Relaxed structures: P63mc BeO(11-20) on P4/nmm AgLaOS(001)

4 cells of BeO(11-20) on 5 of AgLaOS(001), with [0001] along [120]; the film is strained by +3.8% and −2.7% in the plane and +0.3% along its normal. The learned potential PET-MAD placed the film on the substrate, for up to three pairs of terminations. DFT then relaxed up to 6 Å on each side of the interface, with the rest of the substrate held and the rest of the film rigid, and the same atoms of each slab alone.

The interface (20 Ag, 96 Be, 20 La, 116 O and 20 S atoms), relaxed in r2SCAN+rVV10:
272
Lattice="4.0521 8.1043 0 -8.1043 4.0521 0 0 0 48" pbc="T T F"
Ag -4.05 4.048 6.987
Ag 0.002 4.048 6.987
Ag -4.05 8.1 6.987
Ag 0.002 8.1 6.987
Ag -4.05 12.152 6.987
S -0.01 2.021 8.191
S -4.062 6.073 8.191
S -0.01 6.073 8.191
S -4.062 10.125 8.191
S -0.01 10.125 8.191
La -6.08 4.052 9.84
La -2.028 4.052 9.84
La 2.024 4.052 9.84
La -2.028 8.104 9.84
La 2.024 8.104 9.84
O -4.053 4.051 11.03
O -0.001 4.051 11.03
O -4.053 8.103 11.03
O -0.001 8.103 11.03
O 4.051 8.103 11.03
O -2.027 2.026 11.056
O -6.079 6.078 11.056
O -2.027 6.078 11.056
O 2.025 6.078 11.056
O -2.027 10.13 11.056
La -4.052 2.026 12.286
La 0 2.026 12.286
La -4.052 6.078 12.286
La 0 6.078 12.286
La -4.052 10.13 12.286
S -6.078 4.052 13.821
S -2.026 4.052 13.821
S 2.026 4.052 13.821
S -2.026 8.104 13.821
S 2.026 8.104 13.821
Ag 0 0 15.559
Ag -2.026 2.026 15.559
Ag -4.052 4.052 15.559
Ag 0 4.052 15.559
Ag -6.078 6.078 15.559
Ag -2.026 6.078 15.559
Ag 2.026 6.078 15.559
Ag -4.052 8.104 15.559
Ag 0 8.104 15.559
Ag -2.026 10.13 15.559
S -4.052 2.026 17.297
S 0 2.026 17.297
S -4.052 6.078 17.297
S 0 6.078 17.297
S -4.052 10.13 17.297
La -6.078 4.052 18.832
La -2.026 4.052 18.832
La 2.026 4.052 18.832
La -2.026 8.104 18.832
La 2.026 8.104 18.832
O -2.021 2.026 20.042
O -0.001 4.053 20.036
O -0.004 8.107 20.032
O -4.046 12.149 20.047
O -4.055 4.054 20.068
O -6.073 6.079 20.081
O -2.037 6.079 20.077
O 2.029 6.077 20.062
O -4.052 8.109 20.089
O -2.028 10.129 20.101
La -4.02 2.025 21.255
La -0.005 2.033 21.294
La -0.005 6.076 21.27
La -4.07 10.144 21.273
La -4.058 6.075 21.356
S -2.014 4.055 22.899
S 2.042 8.194 22.855
S 1.959 3.977 22.964
S -6.067 4.217 23.042
S -1.979 7.892 23.042
Ag -1.91 10.106 23.863
Ag 2.005 6.095 23.99
Ag -2.361 2.134 24.236
Ag -1.39 5.984 24.38
Ag -6.769 6.11 24.401
O -0.084 2.394 26.328
O -0.386 5.081 26.325
O -4.435 7.112 26.343
Be -0.996 3.652 26.428
O -4.136 4.428 26.352
Be -5.008 5.687 26.44
O 1.916 6.462 26.374
Be -2.902 7.177 26.432
O -2.121 8.505 26.386
O 1.646 9.143 26.352
O -2.419 11.154 26.373
Be -0.866 1.065 26.497
Be -4.936 3.134 26.484
Be 1.158 5.113 26.467
Be 1.041 7.723 26.49
Be -2.994 9.743 26.533
Be -2.845 1.95 27.623
Be 0.897 2.599 27.616
O -2.056 3.447 27.619
Be -6.887 3.963 27.615
O 1.628 4.125 27.626
Be -3.167 4.635 27.593
O -6.117 5.475 27.628
Be -0.82 5.99 27.612
O -2.411 6.16 27.62
Be 2.913 6.651 27.631
O -0.042 7.505 27.635
Be -4.862 7.995 27.595
O 3.657 8.18 27.64
Be -1.145 8.69 27.618
O -0.386 10.216 27.636
O -4.108 9.527 27.651
Be -0.805 0.926 29.015
O -0.031 2.436 28.994
Be -4.854 2.954 29.009
Be -1.141 3.626 28.999
O -4.079 4.463 29.001
Be 1.221 4.975 29.006
O -0.394 5.15 28.991
Be -5.189 5.65 28.999
O 1.988 6.491 29.005
Be -2.832 7.002 28.996
O -4.449 7.175 29
Be 0.879 7.679 29.014
O -2.061 8.518 29.011
O 1.632 9.204 28.999
Be -3.171 9.703 29.02
O -2.421 11.23 29.007
Be -2.829 1.939 30.342
Be 0.885 2.612 30.341
O -2.059 3.451 30.339
Be -6.879 3.963 30.342
O 1.631 4.135 30.34
Be -3.17 4.641 30.338
O -6.113 5.477 30.341
Be -0.805 5.988 30.339
O -2.418 6.162 30.34
Be 2.907 6.665 30.345
O -0.037 7.503 30.346
Be -4.855 8.011 30.338
O 3.659 8.188 30.345
Be -1.146 8.693 30.343
O -4.092 9.529 30.35
O -0.39 10.214 30.345
Be -0.804 0.923 31.688
O -0.033 2.439 31.69
Be -4.856 2.949 31.688
Be -1.145 3.625 31.69
O -4.085 4.465 31.69
Be 1.222 4.975 31.688
O -0.393 5.15 31.689
Be -5.197 5.652 31.69
O 1.993 6.491 31.69
Be -2.83 7.001 31.688
O -4.445 7.176 31.689
Be 0.881 7.678 31.69
O -2.059 8.517 31.69
O 1.633 9.202 31.689
Be -3.171 9.704 31.69
O -2.419 11.229 31.689
Be -2.83 1.936 33.037
Be 0.881 2.612 33.038
O -2.059 3.452 33.038
Be -6.882 3.962 33.037
O 1.633 4.137 33.037
Be -3.171 4.638 33.038
O -6.112 5.478 33.038
Be -0.804 5.988 33.037
O -2.419 6.163 33.037
Be 2.907 6.665 33.038
O -0.033 7.504 33.038
Be -4.856 8.014 33.037
O 3.66 8.189 33.037
Be -1.145 8.691 33.038
O -4.086 9.53 33.038
O -0.393 10.216 33.037
Be -0.804 0.923 34.386
O -0.033 2.439 34.387
Be -4.856 2.949 34.386
Be -1.145 3.625 34.387
O -4.085 4.465 34.387
Be 1.222 4.975 34.386
O -0.393 5.15 34.386
Be -5.197 5.652 34.387
O 1.993 6.491 34.387
Be -2.83 7.001 34.386
O -4.445 7.176 34.386
Be 0.881 7.678 34.387
O -2.059 8.517 34.387
O 1.633 9.202 34.386
Be -3.171 9.704 34.387
O -2.419 11.229 34.386
Be -2.83 1.936 35.734
Be 0.881 2.612 35.736
O -2.059 3.452 35.735
Be -6.882 3.962 35.734
O 1.633 4.137 35.734
Be -3.171 4.638 35.736
O -6.112 5.478 35.735
Be -0.804 5.988 35.734
O -2.419 6.163 35.734
Be 2.907 6.665 35.736
O -0.033 7.504 35.735
Be -4.856 8.014 35.734
O 3.66 8.189 35.734
Be -1.145 8.691 35.736
O -4.086 9.53 35.735
O -0.393 10.216 35.734
Be -0.804 0.923 37.083
O -0.033 2.439 37.084
Be -4.856 2.949 37.083
Be -1.145 3.625 37.084
O -4.085 4.465 37.084
Be 1.222 4.975 37.083
O -0.393 5.15 37.083
Be -5.197 5.652 37.084
O 1.993 6.491 37.084
Be -2.83 7.001 37.083
O -4.445 7.176 37.083
Be 0.881 7.678 37.084
O -2.059 8.517 37.084
O 1.633 9.202 37.083
Be -3.171 9.704 37.084
O -2.419 11.229 37.083
Be -2.83 1.943 38.407
Be 0.888 2.615 38.409
O -2.055 3.45 38.425
Be -6.883 3.969 38.407
O 1.63 4.14 38.424
Be -3.164 4.641 38.409
O -6.107 5.477 38.425
Be -0.804 5.995 38.407
O -2.422 6.166 38.424
Be 2.914 6.668 38.409
O -0.029 7.503 38.425
Be -4.856 8.021 38.407
O 3.656 8.192 38.424
Be -1.138 8.694 38.409
O -4.081 9.529 38.425
O -0.396 10.218 38.424
Be -0.816 0.928 39.812
O -0.034 2.439 39.785
Be -4.869 2.954 39.812
Be -1.131 3.619 39.814
O -4.086 4.465 39.785
Be 1.21 4.981 39.812
O -0.392 5.151 39.784
Be -5.183 5.645 39.814
O 1.992 6.491 39.785
Be -2.842 7.007 39.812
O -4.444 7.177 39.784
Be 0.895 7.671 39.814
O -2.06 8.517 39.785
O 1.634 9.203 39.784
Be -3.157 9.697 39.814
O -2.418 11.229 39.784
Be -2.916 2.13 40.901
Be 1.088 2.659 40.904
Be -6.968 4.156 40.901
Be -2.964 4.686 40.904
Be -0.89 6.182 40.901
Be 3.114 6.712 40.904
Be -4.942 8.208 40.901
Be -0.938 8.738 40.904
O -2.111 3.424 41.08
O 1.641 4.08 41.081
O -6.163 5.45 41.08
O -2.411 6.106 41.081
O -0.085 7.476 41.08
O 3.667 8.133 41.081
O -4.137 9.502 41.08
O -0.385 10.159 41.081

The strained slab of P63mc BeO(11-20) alone (96 Be and 96 O atoms), relaxed in r2SCAN+rVV10:
192
Lattice="4.0521 8.1043 0 -8.1043 4.0521 0 0 0 28" pbc="T T F"
O -0.088 2.413 6.623
O -4.14 4.439 6.623
O -0.385 5.093 6.623
O 1.938 6.465 6.623
O -4.437 7.119 6.623
O -2.114 8.491 6.623
O 1.641 9.146 6.623
O -2.411 11.171 6.623
Be -0.89 1.116 6.795
Be -4.942 3.142 6.795
Be -0.941 3.675 6.795
Be 1.136 5.168 6.795
Be -4.993 5.701 6.795
Be -2.916 7.194 6.795
Be 1.085 7.727 6.795
Be -2.967 9.753 6.795
Be -2.844 1.939 7.885
Be 0.89 2.604 7.885
O -2.061 3.455 7.919
Be -6.896 3.965 7.885
O 1.633 4.141 7.919
Be -3.162 4.631 7.885
O -6.113 5.481 7.919
Be -0.818 5.991 7.885
O -2.419 6.167 7.919
Be 2.916 6.657 7.885
O -0.035 7.507 7.919
Be -4.87 8.017 7.885
O 3.659 8.193 7.919
Be -1.136 8.683 7.885
O -4.087 9.533 7.919
O -0.393 10.219 7.919
Be -0.804 0.929 9.297
O -0.031 2.442 9.284
Be -4.856 2.955 9.297
Be -1.142 3.63 9.298
O -4.083 4.468 9.284
Be 1.222 4.981 9.297
O -0.395 5.157 9.284
Be -5.194 5.656 9.298
O 1.995 6.494 9.284
Be -2.83 7.007 9.297
O -4.447 7.183 9.284
Be 0.884 7.682 9.298
O -2.057 8.52 9.285
O 1.631 9.209 9.284
Be -3.168 9.708 9.297
O -2.421 11.235 9.284
Be -2.829 1.94 10.626
Be 0.882 2.617 10.626
O -2.062 3.454 10.63
Be -6.881 3.966 10.626
O 1.634 4.139 10.629
Be -3.17 4.643 10.626
O -6.114 5.48 10.63
Be -0.803 5.992 10.626
O -2.418 6.165 10.629
Be 2.909 6.669 10.626
O -0.036 7.506 10.63
Be -4.855 8.018 10.626
O 3.66 8.191 10.629
Be -1.144 8.695 10.626
O -4.088 9.532 10.63
O -0.392 10.217 10.629
Be -0.804 0.926 11.973
O -0.033 2.443 11.974
Be -4.856 2.953 11.973
Be -1.144 3.629 11.975
O -4.085 4.469 11.974
Be 1.222 4.979 11.973
O -0.392 5.154 11.973
Be -5.196 5.655 11.975
O 1.993 6.495 11.974
Be -2.83 7.005 11.973
O -4.444 7.18 11.973
Be 0.882 7.681 11.975
O -2.059 8.521 11.974
O 1.634 9.206 11.973
Be -3.17 9.707 11.975
O -2.418 11.232 11.973
Be -2.83 1.94 13.322
Be 0.882 2.616 13.323
O -2.059 3.456 13.323
Be -6.882 3.966 13.322
O 1.634 4.141 13.322
Be -3.17 4.642 13.323
O -6.111 5.482 13.323
Be -0.804 5.992 13.322
O -2.418 6.167 13.322
Be 2.908 6.668 13.323
O -0.033 7.508 13.323
Be -4.856 8.018 13.322
O 3.66 8.193 13.322
Be -1.144 8.694 13.323
O -4.085 9.534 13.323
O -0.392 10.219 13.322
Be -0.804 0.926 14.67
O -0.033 2.443 14.671
Be -4.856 2.953 14.67
Be -1.144 3.629 14.672
O -4.085 4.469 14.671
Be 1.222 4.979 14.67
O -0.392 5.154 14.671
Be -5.196 5.655 14.672
O 1.993 6.495 14.671
Be -2.83 7.005 14.67
O -4.444 7.18 14.671
Be 0.882 7.681 14.672
O -2.059 8.521 14.671
O 1.634 9.206 14.671
Be -3.17 9.707 14.672
O -2.418 11.232 14.671
Be -2.83 1.94 16.019
Be 0.882 2.616 16.02
O -2.059 3.456 16.02
Be -6.882 3.966 16.019
O 1.634 4.141 16.019
Be -3.17 4.642 16.02
O -6.111 5.482 16.02
Be -0.804 5.992 16.019
O -2.418 6.167 16.019
Be 2.908 6.668 16.02
O -0.033 7.508 16.02
Be -4.856 8.018 16.019
O 3.66 8.193 16.019
Be -1.144 8.694 16.02
O -4.085 9.534 16.02
O -0.392 10.219 16.019
Be -0.804 0.926 17.367
O -0.033 2.443 17.369
Be -4.856 2.953 17.367
Be -1.144 3.629 17.369
O -4.085 4.469 17.369
Be 1.222 4.979 17.367
O -0.392 5.154 17.368
Be -5.196 5.655 17.369
O 1.993 6.495 17.369
Be -2.83 7.005 17.367
O -4.444 7.18 17.368
Be 0.882 7.681 17.369
O -2.059 8.521 17.369
O 1.634 9.206 17.368
Be -3.17 9.707 17.369
O -2.418 11.232 17.368
Be -2.83 1.946 18.692
Be 0.889 2.619 18.694
O -2.055 3.454 18.71
Be -6.882 3.972 18.692
O 1.63 4.144 18.709
Be -3.164 4.645 18.694
O -6.107 5.48 18.71
Be -0.804 5.999 18.692
O -2.422 6.17 18.709
Be 2.915 6.671 18.694
O -0.028 7.506 18.71
Be -4.856 8.025 18.692
O 3.657 8.196 18.709
Be -1.137 8.697 18.694
O -4.081 9.532 18.71
O -0.396 10.222 18.709
Be -0.816 0.932 20.097
O -0.033 2.443 20.07
Be -4.868 2.958 20.097
Be -1.131 3.622 20.099
O -4.085 4.469 20.07
Be 1.21 4.984 20.097
O -0.391 5.154 20.069
Be -5.183 5.648 20.099
O 1.993 6.495 20.07
Be -2.842 7.01 20.097
O -4.443 7.181 20.069
Be 0.895 7.674 20.099
O -2.06 8.521 20.07
O 1.635 9.207 20.069
Be -3.157 9.7 20.099
O -2.417 11.233 20.069
Be -2.916 2.134 21.186
Be 1.088 2.663 21.189
Be -6.968 4.16 21.186
Be -2.964 4.689 21.189
Be -0.89 6.186 21.186
Be 3.114 6.715 21.189
Be -4.942 8.212 21.186
Be -0.938 8.741 21.189
O -2.11 3.427 21.365
O 1.641 4.084 21.366
O -6.163 5.453 21.365
O -2.411 6.11 21.366
O -0.084 7.479 21.365
O 3.667 8.136 21.366
O -4.136 9.505 21.365
O -0.385 10.162 21.366
